Relaxed surfaces of Hf3CoSi3 (C2/m)

Miller indices refer to the conventional cell with roughly a = 9.8 Å, b = 3.8 Å, c = 12.7 Å, beta = 110.5°. A slab's termination, or an adsorbate's site, needn't be the most stable one. Unless it was free, the lattice is the bulk crystal's, which may come from another functional.

A (20-1) slab (8 Co, 24 Hf and 24 Si atoms), relaxed in r2SCAN:
56
Lattice="3.8212 0 0 -1.9106 11.9017 0 0 0 32.9097" pbc="T T F"
Si 0 5.478 7.557
Hf 1.911 7.38 7.655
Hf 1.911 11.015 7.915
Hf 0 2.85 8.009
Si 1.911 0.988 8.115
Si 0 9.14 8.395
Co 1.911 4.938 8.718
Co 0 7.026 9.42
Si 1.911 2.809 9.925
Si 0 11.006 9.922
Hf 0 0.916 10.51
Si 1.911 6.466 10.486
Hf 1.911 9.171 10.48
Hf 0 4.468 10.75
Hf 0 7.283 12.367
Si 1.911 5.267 12.636
Hf 0 10.805 12.607
Hf 1.911 2.576 12.71
Si 0 0.747 13.243
Si 1.911 8.909 13.257
Co 0 4.721 13.662
Co 1.911 6.819 14.359
Si 0 2.626 14.784
Si 1.911 10.8 14.778
Hf 0 8.979 15.33
Hf 1.911 0.731 15.439
Si 0 6.284 15.38
Hf 1.911 4.266 15.645
Hf 1.911 7.093 17.265
Si 0 5.075 17.53
Hf 1.911 10.628 17.471
Hf 0 2.38 17.58
Si 1.911 0.559 18.132
Si 0 8.733 18.125
Co 1.911 4.54 18.551
Co 0 6.638 19.247
Si 1.911 2.45 19.652
Si 0 10.611 19.667
Hf 1.911 8.783 20.2
Hf 0 0.554 20.303
Si 1.911 6.092 20.273
Hf 0 4.076 20.543
Hf 0 6.891 22.159
Hf 1.911 2.187 22.43
Si 1.911 4.893 22.424
Hf 0 10.443 22.4
Si 0 0.353 22.988
Si 1.911 8.55 22.985
Co 0 4.333 23.49
Co 1.911 6.42 24.192
Si 0 2.219 24.514
Si 1.911 10.371 24.795
Hf 0 8.509 24.901
Hf 1.911 0.344 24.995
Hf 1.911 3.979 25.255
Si 0 5.881 25.353

A (001) slab (4 Co, 12 Hf and 12 Si atoms), relaxed in r2SCAN:
28
Lattice="3.8212 0 0 0 9.7696 0 0 0 25.1051" pbc="T T F"
Si 0 0.187 7.391
Si 1.911 5.072 7.391
Hf 0 3.071 7.717
Hf 1.911 7.956 7.717
Hf 1.911 0.978 9.256
Hf 0 5.863 9.256
Si 1.911 3.808 9.451
Si 0 8.693 9.451
Hf 0 2.977 11.1
Hf 1.911 7.862 11.1
Co 0 0.073 11.519
Co 1.911 4.958 11.519
Si 1.911 1.128 11.967
Si 0 6.013 11.967
Si 1.911 3.316 13.138
Si 0 8.201 13.138
Co 0 4.371 13.586
Co 1.911 9.256 13.586
Hf 0 1.467 14.005
Hf 1.911 6.351 14.005
Si 1.911 0.636 15.654
Si 0 5.521 15.654
Hf 1.911 3.466 15.849
Hf 0 8.351 15.849
Hf 0 1.373 17.389
Hf 1.911 6.258 17.389
Si 0 4.257 17.714
Si 1.911 9.141 17.714

A (100) slab (12 Co, 36 Hf and 36 Si atoms), relaxed in r2SCAN:
84
Lattice="3.8212 0 0 0 25.3933 0 0 0 28.3228" pbc="T T F"
Hf 1.911 6.268 7.691
Si 0 8.11 7.723
Hf 1.911 18.965 7.691
Si 0 20.806 7.723
Si 0 10.496 8.266
Si 0 23.192 8.266
Si 0 4.462 8.417
Hf 1.911 12.282 8.425
Si 0 17.159 8.417
Hf 1.911 24.979 8.425
Co 0 6.543 9.522
Hf 1.911 9.004 9.498
Co 0 19.239 9.522
Hf 1.911 21.7 9.498
Hf 0 2.049 9.628
Co 1.911 4.384 9.637
Hf 0 14.746 9.628
Co 1.911 17.08 9.637
Si 1.911 6.508 10.657
Si 1.911 19.205 10.657
Si 1.911 0.58 10.831
Si 1.911 13.277 10.831
Hf 0 11.318 10.912
Hf 0 24.015 10.912
Si 1.911 2.894 11.503
Si 1.911 15.591 11.503
Hf 0 4.732 11.663
Hf 0 17.429 11.663
Hf 0 7.963 12.074
Hf 0 20.659 12.074
Si 1.911 9.81 12.232
Si 1.911 22.507 12.232
Hf 0 1.394 12.829
Hf 0 14.091 12.829
Si 1.911 12.132 12.941
Si 1.911 24.829 12.941
Si 1.911 6.201 13.094
Si 1.911 18.898 13.094
Co 1.911 8.301 14.07
Hf 0 10.662 14.15
Co 1.911 20.998 14.07
Hf 0 23.359 14.15
Hf 1.911 3.744 14.173
Hf 1.911 16.441 14.173
Co 0 6.105 14.253
Co 0 18.802 14.253
Si 0 8.205 15.228
Si 0 20.902 15.228
Si 0 2.274 15.382
Si 0 14.971 15.382
Hf 1.911 0.315 15.494
Hf 1.911 13.012 15.494
Si 0 4.596 16.09
Si 0 17.293 16.09
Hf 1.911 6.444 16.248
Hf 1.911 19.14 16.248
Hf 1.911 9.674 16.659
Hf 1.911 22.371 16.659
Si 0 11.512 16.82
Si 0 24.209 16.82
Hf 1.911 3.088 17.41
Hf 1.911 15.785 17.41
Si 0 1.13 17.492
Si 0 13.826 17.492
Si 0 7.898 17.666
Si 0 20.595 17.666
Co 0 10.023 18.686
Hf 1.911 12.357 18.694
Co 0 22.719 18.686
Hf 1.911 25.054 18.694
Hf 0 5.403 18.825
Co 1.911 7.864 18.801
Hf 0 18.099 18.825
Co 1.911 20.56 18.801
Hf 0 2.124 19.898
Si 1.911 9.944 19.906
Hf 0 14.821 19.898
Si 1.911 22.641 19.906
Si 1.911 3.911 20.056
Si 1.911 16.607 20.056
Si 1.911 6.297 20.6
Hf 0 8.138 20.631
Si 1.911 18.993 20.6
Hf 0 20.835 20.631

A (10-1) slab (12 Co, 36 Hf and 36 Si atoms), relaxed in r2SCAN:
84
Lattice="3.8212 0 0 0 26.0629 0 0 0 29.0887" pbc="T T F"
Si 1.911 1.037 7.692
Si 1.911 14.069 7.692
Hf 0 2.932 7.894
Hf 0 15.963 7.894
Si 0 5.561 8.471
Si 0 18.592 8.471
Hf 1.911 7.339 9.211
Hf 1.911 20.371 9.211
Co 1.911 4.675 9.332
Co 1.911 17.707 9.332
Hf 0 0.365 9.575
Hf 0 13.396 9.575
Si 1.911 2.291 9.709
Si 1.911 15.322 9.709
Si 0 8.756 10.498
Si 0 21.788 10.498
Co 0 6.396 10.727
Hf 1.911 10.736 10.726
Co 0 19.427 10.727
Hf 1.911 23.768 10.726
Hf 0 3.531 11.04
Hf 0 16.562 11.04
Si 1.911 5.488 11.528
Si 1.911 18.519 11.528
Si 0 12.181 11.961
Si 0 25.213 11.961
Hf 1.911 1.039 12.154
Hf 1.911 14.071 12.154
Hf 1.911 8.011 12.471
Hf 1.911 21.042 12.471
Si 0 9.893 12.666
Si 0 22.925 12.666
Si 1.911 3.554 13.066
Si 1.911 16.586 13.066
Hf 0 5.534 13.566
Hf 0 18.566 13.566
Co 0 2.688 13.872
Co 0 15.72 13.872
Hf 1.911 11.334 13.976
Hf 1.911 24.366 13.976
Si 0 0.309 14.102
Si 0 13.341 14.102
Si 1.911 6.733 14.986
Si 1.911 19.765 14.986
Hf 0 8.74 15.112
Hf 0 21.771 15.112
Co 1.911 4.354 15.216
Co 1.911 17.386 15.216
Hf 1.911 1.508 15.523
Hf 1.911 14.54 15.523
Si 0 3.488 16.022
Si 0 16.52 16.022
Si 1.911 10.181 16.423
Si 1.911 23.212 16.423
Hf 0 12.063 16.618
Hf 0 25.095 16.618
Hf 0 6.003 16.935
Hf 0 19.035 16.935
Si 1.911 7.893 17.127
Si 1.911 20.924 17.127
Si 0 1.555 17.561
Si 0 14.586 17.561
Hf 1.911 3.512 18.049
Hf 1.911 16.543 18.049
Co 1.911 0.647 18.362
Hf 0 9.338 18.362
Co 1.911 13.678 18.362
Hf 0 22.369 18.362
Si 1.911 11.318 18.591
Si 1.911 24.349 18.591
Si 0 4.752 19.379
Si 0 17.783 19.379
Hf 1.911 6.678 19.514
Hf 1.911 19.709 19.514
Co 0 2.367 19.757
Co 0 15.399 19.757
Hf 0 12.735 19.878
Hf 0 25.766 19.878
Si 1.911 1.482 20.617
Si 1.911 14.513 20.617
Hf 1.911 4.111 21.194
Hf 1.911 17.142 21.194
Si 0 6.005 21.397
Si 0 19.037 21.397
